Relaxed structures from a DFT study of interstitial Cl in amorphous In-Zn oxide (In:Zn = 2:1)

They can include metastable forms and reference structures, such as a clean host or a free molecule. Learned potentials proposed many of the starting structures, and made any amorphous part.

A periodic cell (ClIn48O96Zn24, charge -1), relaxed in r2SCAN:
169
Lattice="13.0218 0 0 0 13.0218 0 0 0 13.0218" pbc="T T T"
Zn 5.558 10.914 0.01
O 5.277 2.333 0.087
O 3.776 4.833 0.297
In 0.007 7.588 0.284
O 2.182 7.619 0.439
O 2.823 1.085 0.499
O 10.909 8.039 0.586
O 2.466 10.895 0.609
Zn 12.865 4.619 0.74
Zn 10.137 6.226 0.761
In 7.163 2.794 0.866
Zn 3.25 9.209 0.936
O 0.368 12.829 0.944
O 10.93 4.224 1.048
Zn 7.197 8.942 1.011
In 5.789 6.079 1.079
O 6.399 12.315 1.122
In 3.285 3.024 1.169
O 1.069 3.224 1.183
O 7.641 7.108 1.386
O 5.165 9.469 1.36
O 10.224 0.118 1.49
O 11.55 10.39 1.527
In 8.435 11.9 1.526
O 0.323 6.246 1.9
In 2.321 12.502 1.896
O 8.49 9.915 2.239
In 2.359 6.684 2.397
In 12.043 12.152 2.406
O 8.425 2.844 2.508
In 10.482 8.834 2.501
O 10.289 6.385 2.707
O 4.429 6.71 2.651
Cl 5.323 2.067 2.927
O 2.998 4.186 2.945
O 2.628 8.851 2.924
O 6.526 4.962 2.957
Zn 9.481 1.095 3.094
In 10.37 4.135 3.068
In 5.774 12.535 3.171
In 4.786 8.794 3.347
In 8.186 6.607 3.385
O 0.935 11.622 3.38
O 3.69 12.559 3.36
O 7.946 12.886 3.412
O 12.282 8.563 3.691
O 1.084 1.439 3.796
In 1.266 3.52 3.889
In 4.674 4.918 3.925
In 12.511 6.478 3.852
O 12.357 4.4 4.014
O 6.739 7.988 4.028
O 5.844 10.569 3.963
O 10.527 2.357 4.131
In 1.048 9.699 4.088
O 11.237 12.893 4.082
In 7.377 3.429 4.274
O 1.624 6.414 4.328
O 9.496 8.472 4.339
In 7.853 9.877 4.364
Zn 12.306 1.442 4.491
O 8.897 4.92 4.488
Zn 2.27 13.02 4.69
O 5.448 3.503 5.43
O 5.759 12.853 5.372
O 4.266 8.784 5.479
O 8.985 11.257 5.489
O 4.641 6.147 5.584
Zn 10.899 11.816 5.636
Zn 7.776 12.993 5.564
O 8.039 2.043 5.692
In 11.158 8.653 5.707
O 11.511 6.552 5.778
Zn 4.95 1.552 5.907
O 1.544 4.115 5.861
In 2.717 7.243 5.907
O 1.252 8.719 5.927
O 12.237 10.439 5.851
In 4.776 10.905 5.869
In 6.125 7.722 6.037
O 2.66 11.435 5.984
O 3.036 1.199 6.107
In 10.131 2.288 6.246
Zn 9.601 5.896 6.151
O 12.338 2.389 6.258
In 12.579 4.579 6.529
O 7.832 6.584 6.526
O 6.811 9.723 6.481
O 10.735 0.298 6.843
Zn 2.102 2.661 6.942
O 10.459 4.308 6.978
In 4.831 4.766 7.156
In 1.013 10.395 7.17
O 9.856 8.883 7.332
Zn 12.677 0.947 7.495
Zn 7.316 2.622 7.527
In 8.499 10.576 7.478
Zn 2.777 12.822 7.463
O 7.923 12.682 7.587
O 5.742 1.53 7.729
O 3.088 6.194 7.735
O 0.837 12.434 7.861
O 4.83 11.106 8.009
O 3.593 3.426 8.111
O 5.635 7.568 8.135
O 9.115 2.253 8.235
O 6.608 4.4 8.185
O 0.346 5.151 8.37
O 1.13 2.153 8.57
In 7.391 6.359 8.564
O 2.387 9.388 8.635
Zn 5.855 9.481 8.582
In 9.732 0.201 8.714
In 6.133 12.67 8.714
O 12.656 10.214 8.892
In 9.674 4.141 8.977
O 9.433 6.202 9.072
In 3.625 7.619 9.134
In 10.866 9.153 9.093
O 9.847 11.077 9.1
O 3.562 0.016 9.213
Zn 4.816 2.259 9.226
In 2.273 4.649 9.222
O 11.712 0.81 9.327
O 7.128 10.71 9.313
O 12.147 7.669 9.841
In 12.932 12.163 9.813
Zn 2.36 1.376 9.905
In 3.552 10.965 9.91
In 0.838 8.925 10.129
In 12.732 2.473 10.19
O 4.641 9.095 10.229
O 11.261 3.995 10.307
In 12.643 5.692 10.271
O 6.174 0.979 10.399
O 4.004 5.319 10.399
O 1.959 7.152 10.464
O 8.42 3.624 10.622
O 7.29 6.961 10.6
O 8.994 0.142 10.691
O 1.574 11.006 10.668
O 1.043 4.028 10.819
Zn 9.371 7.143 10.83
Zn 7.86 1.759 10.905
O 3.779 2.393 10.857
O 9.771 9.039 10.95
In 8.429 10.842 10.883
O 0.931 0.797 11.078
Zn 6.054 8.287 11.384
Zn 7.623 5.229 11.452
O 4.561 11.766 11.635
O 11.864 11.77 11.686
Zn 4.762 3.957 11.753
In 4.615 0.749 11.968
In 3.182 6.414 12.03
O 9.462 5.675 12.122
O 13.019 9.293 12.147
O 11.671 1.979 12.192
In 10.15 3.593 12.179
O 7.023 9.765 12.243
O 12.544 5.876 12.325
In 10.352 0.285 12.355
In 10.941 9.921 12.535
O 4.979 7.279 12.609
In 0.765 11.234 12.569
O 8.737 2.005 12.73
O 9.329 11.342 12.697
O 6.543 4.555 12.844
In 0.665 1.617 12.982

A periodic cell (ClIn48O96Zn24, charge -1), relaxed in HSE06:
169
Lattice="13.0218 0 0 0 13.0218 0 0 0 13.0218" pbc="T T T"
Zn 5.583 10.923 0.004
O 5.263 2.315 0.095
O 3.754 4.83 0.314
In 0.02 7.591 0.273
O 2.185 7.631 0.436
O 2.8 1.089 0.509
O 10.935 8.037 0.592
O 2.442 10.903 0.61
Zn 10.172 6.218 0.741
Zn 12.865 4.634 0.767
In 7.149 2.793 0.861
Zn 3.249 9.232 0.944
O 0.354 12.822 0.943
O 10.927 4.231 1.044
Zn 7.184 8.944 1.015
O 1.066 3.221 1.148
In 5.748 6.063 1.065
O 6.434 12.28 1.147
In 3.263 3.016 1.175
O 7.569 7.099 1.376
O 5.158 9.472 1.372
O 10.217 0.106 1.477
In 8.459 11.871 1.541
O 11.5 10.385 1.553
O 0.337 6.28 1.909
In 2.314 12.5 1.889
O 8.49 9.894 2.245
In 2.357 6.748 2.398
In 12.041 12.137 2.402
O 8.421 2.866 2.492
In 10.49 8.795 2.513
O 10.217 6.393 2.685
O 4.413 6.699 2.655
Cl 5.396 2.048 2.922
O 2.644 8.868 2.938
O 3.022 4.087 2.987
O 6.503 4.957 2.96
Zn 9.473 1.113 3.065
In 10.366 4.151 3.065
In 5.788 12.518 3.173
In 8.136 6.57 3.338
O 3.699 12.594 3.327
In 4.809 8.789 3.351
O 0.932 11.599 3.352
O 7.962 12.876 3.411
O 12.303 8.537 3.694
O 1.075 1.447 3.82
In 1.265 3.512 3.913
O 12.368 4.407 3.945
In 4.662 4.911 3.926
In 12.571 6.471 3.885
O 6.757 7.981 4.04
O 5.856 10.56 3.979
O 10.512 2.371 4.125
In 1.044 9.701 4.085
O 11.252 12.89 4.068
In 7.374 3.421 4.258
O 1.67 6.414 4.328
O 9.526 8.502 4.351
In 7.87 9.865 4.368
Zn 12.288 1.452 4.492
O 8.877 4.922 4.473
Zn 2.312 0.025 4.686
O 5.446 3.503 5.423
O 5.76 12.843 5.363
O 4.295 8.781 5.476
O 8.984 11.243 5.496
O 4.649 6.14 5.583
Zn 10.902 11.818 5.625
Zn 7.779 12.987 5.557
O 8.041 2.055 5.684
In 11.158 8.644 5.711
O 11.528 6.544 5.771
Zn 4.956 1.547 5.902
O 1.492 4.119 5.872
In 2.747 7.263 5.901
O 1.296 8.743 5.915
O 12.239 10.421 5.852
In 4.79 10.906 5.876
In 6.141 7.721 6.046
O 2.685 11.446 5.983
O 3.04 1.216 6.121
Zn 9.589 5.884 6.134
In 10.122 2.289 6.242
O 12.31 2.4 6.264
O 7.832 6.591 6.548
O 6.826 9.716 6.497
In 12.56 4.573 6.573
O 10.73 0.302 6.841
Zn 2.092 2.674 6.953
O 10.45 4.308 6.984
In 4.827 4.763 7.142
In 1.014 10.4 7.165
O 9.889 8.892 7.349
Zn 12.662 0.95 7.505
Zn 7.314 2.628 7.516
In 8.516 10.572 7.479
Zn 2.768 12.824 7.462
O 7.94 12.676 7.586
O 5.747 1.521 7.729
O 3.098 6.231 7.734
O 0.826 12.421 7.855
O 4.85 11.14 8.009
O 3.575 3.456 8.11
O 5.638 7.58 8.136
O 9.117 2.254 8.228
O 6.59 4.408 8.172
O 0.35 5.183 8.377
O 1.101 2.141 8.565
In 7.376 6.349 8.569
O 2.384 9.421 8.635
Zn 5.868 9.503 8.572
In 9.738 0.199 8.711
In 6.168 12.671 8.711
O 12.665 10.213 8.9
In 9.668 4.13 8.986
O 9.408 6.176 9.077
In 3.619 7.671 9.111
In 10.884 9.159 9.106
O 9.851 11.074 9.1
O 3.53 0.015 9.222
Zn 4.789 2.239 9.202
In 2.274 4.689 9.224
O 11.712 0.796 9.336
O 7.151 10.717 9.317
O 12.167 7.669 9.844
In 12.935 12.159 9.811
Zn 2.333 1.383 9.912
In 3.555 10.987 9.919
In 0.842 8.935 10.134
In 12.723 2.466 10.195
O 4.646 9.123 10.209
O 11.256 3.987 10.307
In 12.625 5.683 10.274
O 6.179 0.957 10.394
O 3.972 5.301 10.425
O 2.005 7.207 10.467
O 8.422 3.614 10.621
O 7.281 6.944 10.596
O 9.017 0.143 10.691
O 1.573 11.013 10.67
O 3.782 2.375 10.845
O 1.029 4.03 10.781
Zn 9.348 7.138 10.822
Zn 7.866 1.744 10.909
In 8.447 10.824 10.881
O 9.791 9.034 10.953
O 0.908 0.808 11.087
Zn 6.044 8.281 11.377
Zn 7.626 5.216 11.47
O 4.543 11.78 11.656
O 11.867 11.762 11.689
Zn 4.727 3.946 11.765
In 4.615 0.756 11.95
In 3.181 6.42 12.031
O 9.467 5.663 12.115
O 11.653 1.971 12.195
In 10.141 3.581 12.183
O 13.019 9.301 12.156
O 7.024 9.758 12.235
O 12.578 5.881 12.323
In 10.354 0.271 12.352
O 4.966 7.275 12.602
In 10.945 9.919 12.553
In 0.762 11.241 12.559
O 8.723 2.017 12.736
O 9.332 11.33 12.69
O 6.521 4.543 12.846
In 0.647 1.607 12.992
